Relaxed structures: K2HgSiSe4

In K2HgSiSe4, every K atom was replaced by Na, Rb or Cs. Each began in the structure of K2HgSiSe4, and the atoms and the lattice relaxed within its symmetry.

K2HgSiSe4 (I-42m), relaxed in PBEsol+D3 (GPAW):
{"group": "I-42m", "cell": {"a": 7.797, "c": 6.739}, "sites": [["Hg", "2a", 0, 0, 0], ["K", "4c", 0, 0.5, 0], ["Se", "8i", 0.1663, 0.1663, 0.7085], ["Si", "2b", 0, 0, 0.5]]}

K2HgSiSe4 (I-42m), relaxed in r2SCAN+SOC (our DFT code):
{"group": "I-42m", "cell": {"a": 8.027, "c": 6.845}, "sites": [["Hg", "2a", 0, 0, 0], ["K", "4c", 0, 0.5, 0], ["Se", "8i", 0.1602, 0.1602, 0.7069], ["Si", "2b", 0, 0, 0.5]]}

K2HgSiSe4 (I-42m), relaxed in HISS (our DFT code):
{"group": "I-42m", "cell": {"a": 8.05, "c": 6.811}, "sites": [["Hg", "2a", 0, 0, 0], ["K", "4c", 0, 0.5, 0], ["Se", "8i", 0.1581, 0.1581, 0.7068], ["Si", "2b", 0, 0, 0.5]]}

K2HgSiSe4 (I-42m), relaxed in BLYP (SIESTA):
{"group": "I-42m", "cell": {"a": 8.326, "c": 7.114}, "sites": [["Hg", "2a", 0, 0, 0], ["K", "4c", 0, 0.5, 0], ["Se", "8i", 0.1591, 0.1591, 0.7045], ["Si", "2b", 0, 0, 0.5]]}

Na2HgSiSe4 (I-42m), relaxed in HSE06 (our DFT code):
{"group": "I-42m", "cell": {"a": 7.608, "c": 6.75}, "sites": [["Hg", "2a", 0, 0, 0], ["Na", "4c", 0, 0.5, 0], ["Se", "8i", 0.1701, 0.1701, 0.7043], ["Si", "2b", 0, 0, 0.5]]}

Na2HgSiSe4 (I-42m), relaxed in PBEsol (our DFT code):
{"group": "I-42m", "cell": {"a": 7.489, "c": 6.679}, "sites": [["Hg", "2a", 0, 0, 0], ["Na", "4c", 0, 0.5, 0], ["Se", "8i", 0.1744, 0.1744, 0.7059], ["Si", "2b", 0, 0, 0.5]]}

Na2HgSiSe4 (I-42m), relaxed in r2SCAN (our DFT code):
{"group": "I-42m", "cell": {"a": 7.569, "c": 6.771}, "sites": [["Hg", "2a", 0, 0, 0], ["Na", "4c", 0, 0.5, 0], ["Se", "8i", 0.1717, 0.1717, 0.7034], ["Si", "2b", 0, 0, 0.5]]}

Na2HgSiSe4 (I-42m), relaxed in r2SCAN+SOC (our DFT code):
{"group": "I-42m", "cell": {"a": 7.571, "c": 6.755}, "sites": [["Hg", "2a", 0, 0, 0], ["Na", "4c", 0, 0.5, 0], ["Se", "8i", 0.1715, 0.1715, 0.7043], ["Si", "2b", 0, 0, 0.5]]}

Na2HgSiSe4 (I-42m), relaxed in HISS (our DFT code):
{"group": "I-42m", "cell": {"a": 7.582, "c": 6.716}, "sites": [["Hg", "2a", 0, 0, 0], ["Na", "4c", 0, 0.5, 0], ["Se", "8i", 0.1694, 0.1694, 0.7047], ["Si", "2b", 0, 0, 0.5]]}

Na2HgSiSe4 (I-42m), relaxed in BLYP (SIESTA):
{"group": "I-42m", "cell": {"a": 7.829, "c": 7.014}, "sites": [["Hg", "2a", 0, 0, 0], ["Na", "4c", 0, 0.5, 0], ["Se", "8i", 0.1707, 0.1707, 0.7019], ["Si", "2b", 0, 0, 0.5]]}

Rb2HgSiSe4 (I-42m), relaxed in PBEsol (our DFT code):
{"group": "I-42m", "cell": {"a": 8.168, "c": 6.851}, "sites": [["Hg", "2a", 0, 0, 0], ["Rb", "4c", 0, 0.5, 0], ["Se", "8i", 0.157, 0.157, 0.7088], ["Si", "2b", 0, 0, 0.5]]}

Rb2HgSiSe4 (I-42m), relaxed in r2SCAN (our DFT code):
{"group": "I-42m", "cell": {"a": 8.294, "c": 6.919}, "sites": [["Hg", "2a", 0, 0, 0], ["Rb", "4c", 0, 0.5, 0], ["Se", "8i", 0.1544, 0.1544, 0.7065], ["Si", "2b", 0, 0, 0.5]]}

Rb2HgSiSe4 (I-42m), relaxed in r2SCAN+SOC (our DFT code):
{"group": "I-42m", "cell": {"a": 8.292, "c": 6.907}, "sites": [["Hg", "2a", 0, 0, 0], ["Rb", "4c", 0, 0.5, 0], ["Se", "8i", 0.1542, 0.1542, 0.7073], ["Si", "2b", 0, 0, 0.5]]}

Rb2HgSiSe4 (I-42m), relaxed in HISS (our DFT code):
{"group": "I-42m", "cell": {"a": 8.299, "c": 6.868}, "sites": [["Hg", "2a", 0, 0, 0], ["Rb", "4c", 0, 0.5, 0], ["Se", "8i", 0.1526, 0.1526, 0.7071], ["Si", "2b", 0, 0, 0.5]]}

Rb2HgSiSe4 (I-42m), relaxed in BLYP (SIESTA):
{"group": "I-42m", "cell": {"a": 8.607, "c": 7.178}, "sites": [["Hg", "2a", 0, 0, 0], ["Rb", "4c", 0, 0.5, 0], ["Se", "8i", 0.1532, 0.1532, 0.705], ["Si", "2b", 0, 0, 0.5]]}

Cs2HgSiSe4 (I-42m), relaxed in PBEsol (our DFT code):
{"group": "I-42m", "cell": {"a": 8.459, "c": 6.972}, "sites": [["Cs", "4c", 0, 0.5, 0], ["Hg", "2a", 0, 0, 0], ["Se", "8i", 0.15, 0.15, 0.7091], ["Si", "2b", 0, 0, 0.5]]}

Cs2HgSiSe4 (I-42m), relaxed in r2SCAN (our DFT code):
{"group": "I-42m", "cell": {"a": 8.621, "c": 7.056}, "sites": [["Cs", "4c", 0, 0.5, 0], ["Hg", "2a", 0, 0, 0], ["Se", "8i", 0.147, 0.147, 0.7065], ["Si", "2b", 0, 0, 0.5]]}

Cs2HgSiSe4 (I-42m), relaxed in PBEsol+D3 (GPAW):
{"group": "I-42m", "cell": {"a": 8.361, "c": 6.922}, "sites": [["Cs", "4c", 0, 0.5, 0], ["Hg", "2a", 0, 0, 0], ["Se", "8i", 0.1524, 0.1524, 0.7092], ["Si", "2b", 0, 0, 0.5]]}

Cs2HgSiSe4 (I-42m), relaxed in r2SCAN+SOC (our DFT code):
{"group": "I-42m", "cell": {"a": 8.618, "c": 7.046}, "sites": [["Cs", "4c", 0, 0.5, 0], ["Hg", "2a", 0, 0, 0], ["Se", "8i", 0.1468, 0.1468, 0.7074], ["Si", "2b", 0, 0, 0.5]]}

Cs2HgSiSe4 (I-42m), relaxed in HISS (our DFT code):
{"group": "I-42m", "cell": {"a": 8.61, "c": 6.991}, "sites": [["Cs", "4c", 0, 0.5, 0], ["Hg", "2a", 0, 0, 0], ["Se", "8i", 0.1456, 0.1456, 0.7072], ["Si", "2b", 0, 0, 0.5]]}

Cs2HgSiSe4 (I-42m), relaxed in BLYP (SIESTA):
{"group": "I-42m", "cell": {"a": 8.92, "c": 7.305}, "sites": [["Cs", "4c", 0, 0.5, 0], ["Hg", "2a", 0, 0, 0], ["Se", "8i", 0.1466, 0.1466, 0.7052], ["Si", "2b", 0, 0, 0.5]]}

Rb2HgSiSe4 (I-42m), held on the lattice of K2HgSiSe4, relaxed in HSE06 (our DFT code):
{"group": "I-42m", "cell": {"a": 8.101, "c": 6.856}, "sites": [["Hg", "2a", 0, 0, 0], ["Rb", "4c", 0, 0.5, 0], ["Se", "8i", 0.1569, 0.1569, 0.7079], ["Si", "2b", 0, 0, 0.5]]}

Rb2HgSiSe4 (I-42m), held on the lattice of K2HgSiSe4, relaxed in PBEsol (our DFT code):
{"group": "I-42m", "cell": {"a": 7.922, "c": 6.785}, "sites": [["Hg", "2a", 0, 0, 0], ["Rb", "4c", 0, 0.5, 0], ["Se", "8i", 0.1616, 0.1616, 0.7101], ["Si", "2b", 0, 0, 0.5]]}

Rb2HgSiSe4 (I-42m), held on the lattice of K2HgSiSe4, relaxed in r2SCAN (our DFT code):
{"group": "I-42m", "cell": {"a": 8.029, "c": 6.859}, "sites": [["Hg", "2a", 0, 0, 0], ["Rb", "4c", 0, 0.5, 0], ["Se", "8i", 0.1589, 0.1589, 0.7079], ["Si", "2b", 0, 0, 0.5]]}

Rb2HgSiSe4 (I-42m), held on the lattice of K2HgSiSe4, relaxed in r2SCAN+SOC (our DFT code):
{"group": "I-42m", "cell": {"a": 8.028, "c": 6.846}, "sites": [["Hg", "2a", 0, 0, 0], ["Rb", "4c", 0, 0.5, 0], ["Se", "8i", 0.1588, 0.1588, 0.7087], ["Si", "2b", 0, 0, 0.5]]}

Rb2HgSiSe4 (I-42m), held on the lattice of K2HgSiSe4, relaxed in HISS (our DFT code):
{"group": "I-42m", "cell": {"a": 8.052, "c": 6.81}, "sites": [["Hg", "2a", 0, 0, 0], ["Rb", "4c", 0, 0.5, 0], ["Se", "8i", 0.1569, 0.1569, 0.7083], ["Si", "2b", 0, 0, 0.5]]}

Rb2HgSiSe4 (I-42m), held on the lattice of K2HgSiSe4, relaxed in BLYP (SIESTA):
{"group": "I-42m", "cell": {"a": 8.326, "c": 7.115}, "sites": [["Hg", "2a", 0, 0, 0], ["Rb", "4c", 0, 0.5, 0], ["Se", "8i", 0.1578, 0.1578, 0.7062], ["Si", "2b", 0, 0, 0.5]]}
